Relaxed structures from a DFT study of F at the Σ5 (310)[001] symmetric tilt grain boundary in bcc W

They can include metastable forms and reference structures, such as a clean host or a free molecule. Learned potentials proposed many of the starting structures, and made any amorphous part.

A periodic cell (FW130), relaxed in r2SCAN with the first 15 atoms held:
131
Lattice="7.9225 5.0106 0 -7.9225 5.0106 0 0 0 26.6772" pbc="T T T"
W -6.338 4.475 0
W -3.169 4.475 0
W 0 4.475 0
W 3.169 4.476 0
W 6.338 4.475 0
W 0.373 1.506 1.23
W -4.381 6.518 1.23
W -1.212 6.517 1.23
W 1.957 6.517 1.23
W 5.126 6.517 1.23
W -0.372 1.506 25.447
W -5.125 6.518 25.447
W -1.957 6.517 25.447
W 1.212 6.517 25.447
W 4.381 6.517 25.447
W -4.453 3.513 2.144
W -1.284 3.512 2.143
W 1.885 3.512 2.143
W 5.054 3.512 2.143
W 0.301 8.522 2.143
W -6.027 5.499 3.158
W -2.858 5.5 3.159
W 0.311 5.498 3.158
W 3.48 5.498 3.157
W 6.649 5.498 3.159
W -2.856 2.511 4.167
W 0.314 2.509 4.17
W 3.482 2.51 4.17
W -1.271 7.52 4.168
W 1.897 7.522 4.17
W -4.442 4.507 5.157
W -1.273 4.509 5.156
W 1.895 4.509 5.155
W 5.065 4.509 5.155
W 0.312 9.518 5.156
W -1.267 1.501 6.152
W 1.901 1.5 6.151
W -2.853 6.512 6.155
W 0.315 6.51 6.15
W 3.486 6.509 6.151
W -2.851 3.502 7.159
W 0.318 3.505 7.162
W 3.485 3.506 7.164
W -1.264 8.52 7.159
W 1.905 8.517 7.168
W 0.319 0.495 8.157
W -4.437 5.501 8.155
W -1.27 5.507 8.156
W 1.902 5.507 8.158
W 5.07 5.504 8.157
W -1.259 2.492 9.145
W 1.91 2.492 9.148
W 0.32 7.506 9.141
W 3.49 7.507 9.143
W -2.854 7.504 9.15
W -6.008 4.514 10.182
W -2.837 4.503 10.151
W 0.319 4.515 10.156
W 3.485 4.524 10.163
W 6.65 4.51 10.156
W -4.423 6.493 11.11
W 0.305 1.476 11.167
W -1.266 6.5 11.159
W 1.904 6.508 11.174
W 5.065 6.505 11.168
W -4.352 3.475 12.107
W -1.188 3.468 12.104
W 1.912 3.539 12.073
W 5.15 3.534 12.101
W 0.349 8.495 12.091
W -2.884 5.47 13.21
W 3.169 5.529 13.339
W 0.047 5.59 13.316
F -4.756 6.445 13.336
W 6.29 5.593 13.36
W -6.626 5.47 13.471
W -5.156 3.474 14.569
W -1.935 3.482 14.586
W 1.187 3.535 14.578
W 4.426 3.541 14.604
W -0.399 8.478 14.573
W -0.32 1.489 15.519
W -1.892 6.486 15.509
W 1.271 6.506 15.508
W 4.431 6.509 15.503
W -5.086 6.493 15.565
W -6.67 4.504 16.527
W -3.499 4.515 16.496
W -0.312 4.51 16.522
W 2.852 4.524 16.515
W 6.019 4.515 16.522
W -1.904 2.496 17.537
W 1.27 2.494 17.527
W -3.494 7.503 17.529
W -0.324 7.502 17.532
W 2.849 7.507 17.534
W -0.316 0.496 18.521
W -5.071 5.501 18.521
W -1.906 5.506 18.519
W 1.266 5.504 18.52
W 4.434 5.507 18.52
W -3.489 3.506 19.508
W -0.32 3.509 19.518
W 2.853 3.506 19.514
W -1.902 8.516 19.515
W 1.266 8.513 19.518
W -1.9 1.499 20.527
W 1.269 1.5 20.523
W -3.485 6.51 20.527
W -0.317 6.511 20.526
W 2.853 6.509 20.526
W -5.066 4.507 21.52
W -1.898 4.506 21.521
W 1.271 4.509 21.522
W 4.441 4.508 21.522
W -0.313 9.519 21.521
W -3.484 2.511 22.507
W -0.315 2.509 22.51
W 2.854 2.51 22.508
W -1.9 7.519 22.508
W 1.27 7.52 22.51
W -6.649 5.499 23.518
W -3.48 5.499 23.52
W -0.311 5.498 23.519
W 2.857 5.499 23.519
W 6.027 5.498 23.52
W -5.056 3.513 24.535
W -1.888 3.512 24.535
W 1.281 3.512 24.535
W 4.45 3.513 24.535
W -0.303 8.523 24.535

A periodic cell (FW130), relaxed in r2SCAN with the first 15 atoms held:
131
Lattice="7.9225 5.0106 0 -7.9225 5.0106 0 0 0 26.6772" pbc="T T T"
W -6.338 4.475 0
W -3.169 4.475 0
W 0 4.475 0
W 3.169 4.476 0
W 6.338 4.475 0
W 0.373 1.506 1.23
W -4.381 6.518 1.23
W -1.212 6.517 1.23
W 1.957 6.517 1.23
W 5.126 6.517 1.23
W -0.372 1.506 25.447
W -5.125 6.518 25.447
W -1.957 6.517 25.447
W 1.212 6.517 25.447
W 4.381 6.517 25.447
W -4.462 3.514 2.14
W -1.293 3.514 2.141
W 1.877 3.514 2.14
W 5.046 3.514 2.141
W 0.292 8.525 2.141
W -6.04 5.501 3.156
W -2.871 5.502 3.157
W 0.298 5.5 3.156
W 3.467 5.5 3.155
W 6.636 5.5 3.156
W -2.875 2.513 4.165
W 0.295 2.513 4.166
W 3.464 2.514 4.166
W -1.29 7.524 4.166
W 1.879 7.524 4.166
W -4.465 4.512 5.152
W -1.297 4.513 5.153
W 1.872 4.511 5.152
W 5.042 4.512 5.152
W 0.288 9.521 5.151
W -1.296 1.505 6.145
W 1.872 1.505 6.146
W 0.287 6.514 6.147
W 3.456 6.514 6.144
W -2.881 6.516 6.152
W -2.884 3.51 7.155
W 0.282 3.514 7.158
W 3.454 3.509 7.163
W -1.3 8.521 7.158
W 1.868 8.521 7.158
W 0.285 0.509 8.144
W 5.03 5.514 8.148
W -4.475 5.512 8.151
W -1.313 5.516 8.155
W 1.86 5.511 8.152
W -1.304 2.505 9.14
W 1.863 2.499 9.143
W 0.272 7.505 9.141
W 3.444 7.512 9.13
W -2.893 7.517 9.162
W -6.068 4.526 10.149
W 6.633 4.538 10.132
W -2.901 4.525 10.152
W 0.261 4.522 10.155
W 3.442 4.524 10.155
W -4.499 6.482 11.121
W 5.021 6.523 11.147
W 0.266 1.5 11.191
W -1.317 6.508 11.179
W 1.839 6.503 11.158
W -4.472 3.454 12.057
W -1.289 3.492 12.102
W 1.824 3.548 12.053
W 5.16 3.705 12.067
W 0.325 8.503 12.097
F -3.856 7.235 13.049
W -3.14 5.255 13.339
W 0.002 5.542 13.346
W 3.133 5.579 13.33
W 6.359 5.624 13.346
W -6.395 5.481 13.358
W -1.868 3.429 14.631
W -5.073 3.463 14.577
W 1.268 3.482 14.567
W -0.367 8.49 14.574
W 4.454 3.618 14.672
W -0.248 1.469 15.526
W -5.025 6.48 15.527
W -1.859 6.468 15.505
W 1.304 6.495 15.495
W 4.477 6.502 15.532
W -6.614 4.495 16.513
W -3.444 4.502 16.523
W -0.267 4.504 16.526
W 2.891 4.511 16.527
W 6.07 4.513 16.543
W 1.312 2.481 17.53
W -3.447 7.493 17.537
W -0.279 7.497 17.532
W 2.885 7.497 17.536
W -1.859 2.482 17.553
W -0.274 0.488 18.531
W -5.03 5.495 18.521
W -1.868 5.498 18.519
W 1.298 5.5 18.525
W 4.471 5.501 18.532
W -3.455 3.499 19.518
W -0.285 3.5 19.521
W 2.883 3.498 19.516
W -1.869 8.507 19.517
W 1.298 8.508 19.517
W -1.872 1.492 20.535
W 1.297 1.493 20.527
W -3.456 6.503 20.53
W -0.288 6.503 20.529
W 2.879 6.504 20.531
W -5.044 4.503 21.524
W -1.875 4.503 21.524
W 1.294 4.502 21.526
W 4.463 4.502 21.525
W -0.29 9.511 21.525
W -3.466 2.506 22.511
W -0.296 2.504 22.511
W 2.873 2.506 22.512
W -1.881 7.516 22.511
W 1.287 7.515 22.51
W -6.636 5.496 23.521
W -3.468 5.496 23.521
W -0.299 5.495 23.521
W 2.87 5.496 23.522
W 6.039 5.495 23.523
W -5.049 3.511 24.538
W -1.88 3.511 24.537
W 1.289 3.511 24.537
W 4.458 3.511 24.537
W -0.295 8.521 24.538

A periodic cell (FW130), relaxed in r2SCAN with the first 15 atoms held:
131
Lattice="7.9225 5.0106 0 -7.9225 5.0106 0 0 0 26.6772" pbc="T T T"
W -6.338 4.475 0
W -3.169 4.475 0
W 0 4.475 0
W 3.169 4.476 0
W 6.338 4.475 0
W 0.373 1.506 1.23
W -4.381 6.518 1.23
W -1.212 6.517 1.23
W 1.957 6.517 1.23
W 5.126 6.517 1.23
W -0.372 1.506 25.447
W -5.125 6.518 25.447
W -1.957 6.517 25.447
W 1.212 6.517 25.447
W 4.381 6.517 25.447
W -4.461 3.514 2.141
W -1.292 3.514 2.14
W 1.877 3.514 2.141
W 5.046 3.514 2.141
W 0.292 8.524 2.14
W -6.04 5.501 3.157
W -2.871 5.5 3.156
W 0.298 5.5 3.155
W 3.468 5.5 3.156
W 6.637 5.5 3.156
W -2.873 2.512 4.166
W 0.296 2.514 4.166
W 3.465 2.513 4.166
W -1.29 7.523 4.166
W 1.88 7.523 4.165
W -4.465 4.512 5.153
W -1.296 4.51 5.152
W 1.873 4.512 5.152
W 5.043 4.51 5.151
W 0.289 9.522 5.152
W -1.295 1.504 6.146
W -2.881 6.514 6.146
W 0.288 6.513 6.144
W 3.458 6.515 6.145
W 1.873 1.504 6.152
W -2.886 3.513 7.158
W 0.286 3.509 7.163
W 3.455 3.51 7.157
W -1.3 8.52 7.158
W 1.87 8.52 7.155
W 1.863 5.514 8.148
W 5.04 5.519 8.144
W 0.28 0.501 8.151
W -4.481 5.515 8.155
W -1.308 5.51 8.152
W -1.305 2.498 9.143
W -2.895 7.505 9.14
W 0.277 7.511 9.13
W 3.451 7.514 9.14
W 1.861 2.506 9.162
W 3.465 4.538 10.132
W 6.609 4.526 10.149
W -6.069 4.524 10.152
W -2.907 4.521 10.155
W 0.274 4.523 10.154
W 0.255 1.47 11.121
W 1.853 6.523 11.147
W -4.485 6.508 11.178
W -1.33 6.502 11.158
W 5.021 6.51 11.191
W -4.456 3.492 12.103
W -1.343 3.547 12.053
W 5.079 3.492 12.097
W 1.992 3.707 12.066
W 0.283 8.464 12.058
F 0.902 2.227 13.049
W -6.309 5.256 13.338
W -3.168 5.543 13.346
W -0.037 5.58 13.33
W 3.191 5.624 13.346
W 6.282 5.48 13.358
W -5.039 3.43 14.631
W -1.902 3.482 14.567
W 4.386 3.48 14.574
W -0.321 8.473 14.577
W 1.284 3.62 14.673
W -0.273 1.47 15.527
W -5.029 6.469 15.505
W -1.866 6.495 15.496
W 1.308 6.502 15.532
W 4.504 6.48 15.526
W -6.614 4.502 16.523
W -3.438 4.505 16.526
W -0.279 4.512 16.527
W 2.9 4.513 16.543
W 6.061 4.496 16.513
W -1.858 2.482 17.53
W 1.305 2.483 17.537
W -3.45 7.497 17.532
W -0.285 7.497 17.536
W 2.893 7.493 17.553
W -0.278 0.485 18.521
W -5.038 5.499 18.519
W -1.872 5.5 18.525
W 1.301 5.502 18.532
W 4.479 5.499 18.531
W -3.455 3.5 19.521
W -0.287 3.498 19.516
W 2.883 3.496 19.517
W -1.872 8.508 19.517
W 1.297 8.51 19.518
W -1.873 1.493 20.527
W 1.296 1.492 20.53
W -3.458 6.503 20.529
W -0.291 6.504 20.531
W 2.88 6.502 20.535
W -5.044 4.503 21.524
W -1.876 4.502 21.526
W 1.293 4.502 21.525
W 4.462 4.501 21.525
W -0.291 9.514 21.524
W -3.466 2.504 22.511
W -0.297 2.506 22.512
W 2.871 2.506 22.511
W -1.882 7.515 22.51
W 1.287 7.516 22.511
W -6.637 5.496 23.521
W -3.469 5.495 23.521
W -0.299 5.495 23.522
W 2.869 5.495 23.523
W 6.039 5.495 23.521
W -5.05 3.511 24.537
W -1.88 3.511 24.537
W 1.289 3.511 24.537
W 4.458 3.51 24.538
W -0.296 8.521 24.537

A periodic cell (FW129), relaxed in r2SCAN with the first 15 atoms held:
130
Lattice="7.9225 5.0106 0 -7.9225 5.0106 0 0 0 26.6772" pbc="T T T"
W -6.338 4.475 0
W -3.169 4.475 0
W 0 4.475 0
W 3.169 4.476 0
W 6.338 4.475 0
W 0.373 1.506 1.23
W -4.381 6.518 1.23
W -1.212 6.517 1.23
W 1.957 6.517 1.23
W 5.126 6.517 1.23
W -0.372 1.506 25.447
W -5.125 6.518 25.447
W -1.957 6.517 25.447
W 1.212 6.517 25.447
W 4.381 6.517 25.447
W -4.46 3.516 2.153
W -1.291 3.516 2.152
W 1.878 3.516 2.155
W 5.047 3.516 2.153
W 0.293 8.527 2.158
W -6.042 5.502 3.17
W -2.872 5.504 3.174
W 0.298 5.502 3.17
W 3.465 5.503 3.171
W 6.635 5.503 3.172
W -2.875 2.514 4.184
W 0.293 2.515 4.188
W 3.462 2.514 4.186
W -1.289 7.525 4.184
W 1.879 7.526 4.187
W -4.467 4.512 5.175
W -1.297 4.514 5.177
W 1.87 4.515 5.179
W 5.042 4.512 5.175
W 0.289 9.524 5.182
W -1.301 1.505 6.178
W 1.868 1.505 6.17
W -2.882 6.517 6.185
W 0.286 6.514 6.173
W 3.457 6.513 6.176
W -2.884 3.512 7.184
W 0.286 3.509 7.196
W 3.455 3.507 7.188
W -1.303 8.52 7.185
W 1.864 8.52 7.191
W 0.268 0.503 8.2
W -4.478 5.519 8.179
W -1.31 5.522 8.187
W 1.867 5.509 8.194
W 5.032 5.509 8.192
W -1.309 2.507 9.178
W 1.864 2.501 9.178
W -2.896 7.53 9.209
W 0.27 7.509 9.183
W 3.454 7.516 9.166
W -6.054 4.536 10.181
W -2.895 4.536 10.192
W 0.251 4.537 10.197
W 3.461 4.504 10.21
W 6.608 4.515 10.2
W 0.252 1.484 11.213
W -4.503 6.506 11.213
W 1.854 6.494 11.17
W 5.009 6.503 11.185
W -1.385 6.558 11.235
W -4.436 3.479 12.098
W -1.251 3.492 12.112
W 1.887 3.514 12.082
W 0.417 8.505 12.108
F 5.395 3.518 12.605
W -3.155 5.45 13.313
W 6.299 5.427 13.273
W -0.037 5.572 13.337
W -6.321 5.529 13.351
W 3.077 5.607 13.386
W 4.484 3.457 14.438
W -5.073 3.497 14.581
W -1.922 3.468 14.575
W 1.22 3.506 14.557
W -0.255 8.507 14.607
W -0.276 1.478 15.442
W -4.99 6.526 15.429
W -1.832 6.492 15.457
W 1.325 6.495 15.484
W 4.493 6.477 15.464
W -6.607 4.522 16.499
W -3.441 4.514 16.495
W -0.276 4.506 16.493
W 2.904 4.498 16.46
W 6.045 4.49 16.46
W -1.861 2.474 17.497
W 1.311 2.487 17.491
W -3.444 7.503 17.472
W -0.276 7.496 17.51
W 2.895 7.497 17.506
W -0.281 0.492 18.484
W -5.032 5.508 18.484
W -1.864 5.498 18.491
W 1.307 5.501 18.489
W 4.474 5.495 18.481
W -3.451 3.498 19.489
W -0.283 3.499 19.486
W 2.886 3.502 19.48
W -1.872 8.509 19.482
W 1.3 8.514 19.492
W -1.871 1.493 20.502
W 1.297 1.496 20.502
W -3.454 6.506 20.496
W -0.286 6.505 20.505
W 2.883 6.505 20.503
W -5.042 4.506 21.501
W -1.873 4.504 21.501
W 1.296 4.504 21.499
W 4.463 4.504 21.498
W -0.29 9.517 21.5
W -3.465 2.507 22.493
W -0.296 2.508 22.492
W 2.873 2.508 22.491
W -1.881 7.518 22.492
W 1.288 7.517 22.492
W -6.636 5.499 23.506
W -3.467 5.499 23.505
W -0.298 5.498 23.508
W 2.871 5.498 23.507
W 6.04 5.498 23.507
W -5.049 3.514 24.525
W -1.881 3.514 24.525
W 1.289 3.513 24.523
W 4.458 3.513 24.524
W -0.295 8.524 24.525

A periodic cell (FW130), relaxed in r2SCAN with the first 15 atoms held:
131
Lattice="7.9225 5.0106 0 -7.9225 5.0106 0 0 0 26.6772" pbc="T T T"
W -6.338 4.475 0
W -3.169 4.475 0
W 0 4.475 0
W 3.169 4.476 0
W 6.338 4.475 0
W 0.373 1.506 1.23
W -4.381 6.518 1.23
W -1.212 6.517 1.23
W 1.957 6.517 1.23
W 5.126 6.517 1.23
W -0.372 1.506 25.447
W -5.125 6.518 25.447
W -1.957 6.517 25.447
W 1.212 6.517 25.447
W 4.381 6.517 25.447
W -4.453 3.512 2.142
W -1.284 3.511 2.143
W 1.885 3.512 2.143
W 5.054 3.512 2.143
W 0.301 8.522 2.142
W -6.027 5.497 3.157
W -2.859 5.497 3.159
W 0.31 5.498 3.157
W 3.48 5.499 3.159
W 6.648 5.497 3.158
W -2.856 2.508 4.168
W 0.312 2.51 4.17
W 3.482 2.509 4.167
W -1.271 7.518 4.17
W 1.897 7.519 4.17
W -4.442 4.508 5.155
W -1.273 4.505 5.155
W 1.896 4.506 5.157
W 5.065 4.507 5.155
W 0.31 9.518 5.155
W -1.269 1.497 6.15
W 1.901 1.496 6.151
W -2.853 6.509 6.152
W 0.316 6.509 6.15
W 3.484 6.51 6.155
W -2.849 3.507 7.159
W 0.32 3.504 7.168
W 3.487 3.499 7.159
W -1.267 8.514 7.162
W 1.9 8.515 7.164
W 0.317 0.494 8.158
W -4.437 5.502 8.157
W -1.266 5.503 8.157
W 1.9 5.499 8.155
W 5.068 5.504 8.156
W -1.265 2.493 9.141
W 1.905 2.493 9.143
W -2.845 7.499 9.145
W 0.325 7.5 9.148
W 3.483 7.501 9.15
W -6.023 4.521 10.163
W -2.858 4.507 10.156
W 0.329 4.511 10.182
W 3.5 4.5 10.15
W 6.656 4.512 10.156
W 1.915 6.49 11.11
W 0.319 1.494 11.174
W -4.442 6.502 11.168
W -1.28 6.483 11.167
W 5.071 6.497 11.159
W -4.358 3.531 12.1
W -1.237 3.481 12.091
W 1.984 3.472 12.107
W 5.149 3.465 12.104
W 0.327 8.547 12.073
W 3.454 5.466 13.21
W -6.338 5.526 13.338
W 6.385 5.588 13.317
F 1.582 6.442 13.336
W -3.217 5.589 13.36
W -0.288 5.466 13.47
W -5.081 3.538 14.604
W -1.983 3.464 14.573
W 1.182 3.471 14.569
W 4.403 3.479 14.586
W -0.397 8.543 14.578
W -0.314 1.492 15.508
W -5.075 6.506 15.503
W -1.904 6.497 15.518
W 4.446 6.483 15.509
W 1.252 6.49 15.564
W -6.654 4.522 16.515
W -3.488 4.513 16.522
W -0.332 4.501 16.527
W 2.839 4.512 16.496
W 6.026 4.508 16.522
W -1.908 2.489 17.532
W 1.264 2.494 17.534
W -3.488 7.504 17.537
W -0.314 7.502 17.527
W 2.844 7.501 17.529
W -0.318 0.491 18.52
W -5.072 5.505 18.52
W -1.9 5.504 18.521
W 1.267 5.499 18.521
W 4.433 5.504 18.519
W -3.486 3.503 19.515
W -0.318 3.5 19.518
W 2.849 3.504 19.508
W -1.904 8.518 19.518
W 1.269 8.515 19.514
W -1.901 1.498 20.526
W 1.268 1.497 20.526
W -3.484 6.507 20.527
W -0.315 6.509 20.522
W 2.853 6.508 20.526
W -5.066 4.506 21.522
W -1.898 4.507 21.521
W 1.272 4.505 21.52
W 4.44 4.505 21.521
W -0.313 9.518 21.522
W -3.485 2.507 22.508
W -0.315 2.508 22.51
W 2.854 2.509 22.507
W -1.899 7.518 22.51
W 1.27 7.519 22.508
W -6.649 5.499 23.52
W -3.48 5.497 23.52
W -0.311 5.498 23.518
W 2.858 5.498 23.52
W 6.027 5.497 23.519
W -5.057 3.512 24.535
W -1.887 3.512 24.535
W 1.282 3.513 24.535
W 4.45 3.512 24.535
W -0.303 8.523 24.535

A periodic cell (FW130), relaxed in r2SCAN with the first 15 atoms held:
131
Lattice="7.9225 5.0106 0 -7.9225 5.0106 0 0 0 26.6772" pbc="T T T"
W -6.338 4.475 0
W -3.169 4.475 0
W 0 4.475 0
W 3.169 4.476 0
W 6.338 4.475 0
W 0.373 1.506 1.23
W -4.381 6.518 1.23
W -1.212 6.517 1.23
W 1.957 6.517 1.23
W 5.126 6.517 1.23
W -0.372 1.506 25.447
W -5.125 6.518 25.447
W -1.957 6.517 25.447
W 1.212 6.517 25.447
W 4.381 6.517 25.447
W -4.458 3.516 2.138
W -1.289 3.516 2.139
W 1.88 3.517 2.14
W 5.049 3.517 2.14
W 0.295 8.527 2.139
W -6.033 5.506 3.155
W -2.865 5.504 3.153
W 0.304 5.505 3.153
W 3.473 5.505 3.154
W 6.643 5.505 3.153
W -2.866 2.519 4.162
W 0.304 2.521 4.165
W 3.472 2.52 4.162
W -1.281 7.53 4.163
W 1.888 7.531 4.162
W -4.454 4.52 5.148
W -1.286 4.52 5.149
W 1.884 4.521 5.148
W 5.052 4.522 5.147
W 0.298 9.53 5.147
W -1.284 1.516 6.142
W 1.887 1.516 6.145
W -2.865 6.527 6.141
W 0.301 6.524 6.14
W 3.471 6.526 6.142
W -1.285 8.534 7.15
W -2.866 3.524 7.151
W 0.302 3.52 7.158
W 3.469 3.524 7.153
W 1.886 8.533 7.151
W 0.297 0.513 8.137
W -4.455 5.523 8.14
W -1.289 5.521 8.148
W 1.879 5.531 8.145
W 5.053 5.529 8.142
W -1.287 2.508 9.138
W 1.882 2.523 9.138
W -2.867 7.516 9.132
W 0.291 7.526 9.124
W 3.474 7.529 9.135
W -6.039 4.519 10.123
W 6.624 4.534 10.146
W 3.475 4.553 10.138
W -2.866 4.525 10.158
W 0.291 4.546 10.151
W 0.23 1.46 11.094
W -4.389 6.511 11.092
W 1.869 6.572 11.144
W -1.301 6.518 11.17
W 5.032 6.533 11.187
W -4.415 3.534 12.103
W -1.224 3.513 12.101
W 5.095 3.519 12.104
W 1.97 3.791 12.078
W 0.308 8.511 12.066
F 1.883 1.795 12.466
W 6.29 5.535 13.347
W -0.026 5.589 13.347
W -3.159 5.522 13.359
W 3.174 5.65 13.357
W -6.505 5.253 13.671
W -5.065 3.409 14.631
W -1.928 3.474 14.575
W 1.238 3.55 14.614
W 4.362 3.476 14.569
W -0.376 8.433 14.587
W -0.277 1.466 15.509
W -5.047 6.464 15.54
W -1.891 6.472 15.515
W 1.29 6.476 15.538
W 4.493 6.472 15.546
W -3.459 4.49 16.539
W -0.295 4.488 16.522
W 2.876 4.495 16.529
W 6.036 4.484 16.524
W -6.642 4.465 16.57
W -1.875 2.469 17.538
W 1.285 2.468 17.543
W -3.472 7.487 17.541
W -0.306 7.475 17.543
W 2.874 7.479 17.554
W -0.301 0.473 18.528
W -5.055 5.482 18.531
W -1.885 5.485 18.53
W 1.285 5.484 18.534
W 4.459 5.483 18.538
W -3.469 3.487 19.526
W -0.302 3.488 19.523
W 2.867 3.486 19.522
W -1.887 8.496 19.521
W 1.281 8.492 19.535
W -1.886 1.482 20.534
W 1.282 1.482 20.534
W -3.47 6.494 20.535
W -0.303 6.492 20.535
W 2.867 6.492 20.536
W -5.055 4.494 21.53
W -1.886 4.493 21.53
W 1.282 4.493 21.529
W 4.452 4.493 21.531
W -0.302 9.505 21.528
W -3.474 2.498 22.514
W -0.306 2.499 22.515
W 2.863 2.499 22.514
W -1.891 7.509 22.512
W 1.278 7.508 22.517
W -6.643 5.49 23.524
W -3.474 5.491 23.525
W -0.305 5.49 23.525
W 2.864 5.49 23.524
W 6.033 5.49 23.525
W -5.053 3.508 24.539
W -1.884 3.507 24.54
W 1.286 3.508 24.538
W 4.454 3.507 24.54
W -0.299 8.519 24.539

A slab (FW130), relaxed in r2SCAN with the first 15 atoms held:
131
Lattice="7.9225 5.0106 0 -7.9225 5.0106 0 0 0 37.97" pbc="T T F"
W -0.352 1.51 18.25
W -5.105 6.521 18.25
W -1.937 6.521 18.25
W 1.232 6.521 18.25
W 4.401 6.521 18.25
W -6.332 4.482 19.484
W -3.163 4.482 19.484
W 0.006 4.482 19.484
W 3.174 4.482 19.484
W 6.343 4.482 19.484
W 0.369 1.511 20.71
W -4.384 6.522 20.71
W -1.216 6.522 20.71
W 1.953 6.522 20.71
W 5.122 6.522 20.71
W -6.627 5.44 6.496
W -3.458 5.44 6.496
W -0.289 5.44 6.496
W 2.88 5.44 6.496
W 6.049 5.44 6.496
W -5.045 3.556 7.308
W -1.876 3.556 7.308
W 1.293 3.556 7.308
W 4.462 3.556 7.308
W -0.292 8.566 7.308
W -0.29 1.515 8.281
W -5.044 6.526 8.281
W -1.875 6.526 8.281
W 1.294 6.526 8.281
W 4.463 6.526 8.281
W -6.626 4.503 9.32
W -3.457 4.503 9.32
W -0.288 4.503 9.32
W 2.881 4.503 9.32
W 6.05 4.503 9.32
W -1.873 2.495 10.306
W 1.296 2.495 10.307
W -3.457 7.505 10.307
W -0.288 7.505 10.307
W 2.881 7.505 10.307
W -0.292 0.501 11.31
W -5.045 5.512 11.31
W -1.876 5.512 11.31
W 1.293 5.512 11.31
W 4.462 5.512 11.31
W -3.464 3.512 12.31
W -0.295 3.512 12.31
W 2.874 3.512 12.31
W -1.879 8.522 12.31
W 1.29 8.522 12.31
W -1.873 1.506 13.316
W 1.296 1.506 13.316
W -3.458 6.516 13.316
W -0.289 6.516 13.316
W 2.88 6.516 13.316
W -5.041 4.515 14.317
W -1.872 4.515 14.317
W 1.297 4.515 14.317
W 4.466 4.516 14.317
W -0.288 9.526 14.317
W -3.461 2.517 15.304
W -0.292 2.517 15.304
W 2.877 2.517 15.304
W -1.877 7.528 15.304
W 1.292 7.528 15.304
W -6.629 5.505 16.316
W -3.46 5.505 16.316
W -0.291 5.505 16.316
W 2.878 5.505 16.316
W 6.047 5.505 16.316
W -5.039 3.518 17.336
W -1.87 3.518 17.337
W 1.299 3.518 17.337
W 4.468 3.518 17.337
W -0.286 8.528 17.337
W -4.455 3.519 21.631
W -1.286 3.519 21.631
W 1.883 3.519 21.632
W 5.052 3.519 21.631
W 0.298 8.53 21.631
W -2.866 5.505 22.65
W 3.471 5.506 22.65
W 6.64 5.505 22.65
W -6.035 5.506 22.651
W 0.303 5.506 22.65
W -2.865 2.516 23.659
W 0.304 2.517 23.659
W 3.472 2.517 23.659
W -1.281 7.527 23.659
W 1.888 7.527 23.66
W -4.453 4.513 24.649
W 0.301 9.523 24.649
W -1.283 4.513 24.651
W 1.885 4.513 24.651
W 5.054 4.512 24.651
W -1.284 1.505 25.646
W -2.869 6.515 25.646
W 0.3 6.515 25.648
W 3.469 6.516 25.647
W 1.884 1.505 25.651
W -2.865 3.507 26.657
W 0.304 3.507 26.656
W 3.474 3.507 26.655
W -1.279 8.518 26.656
W 1.889 8.518 26.657
W 0.304 0.491 27.655
W -4.449 5.501 27.655
W -1.28 5.499 27.653
W 1.889 5.495 27.661
W 5.057 5.499 27.653
W -1.28 2.495 28.64
W -2.867 7.506 28.641
W 0.304 7.502 28.64
W 3.472 7.503 28.64
W 1.888 2.504 28.651
W -6.038 4.521 29.689
W -2.864 4.515 29.683
W 0.304 4.514 29.691
W 3.464 4.514 29.691
W 6.633 4.515 29.682
W -1.286 6.561 30.649
W 1.884 6.555 30.644
W 5.054 6.56 30.649
W 0.305 1.559 30.652
W -4.459 6.571 30.651
W -4.464 3.424 31.461
W -1.316 3.428 31.464
W 5.092 3.43 31.463
W 0.319 8.436 31.461
W 1.887 3.451 31.61
F 1.891 3.887 33.436
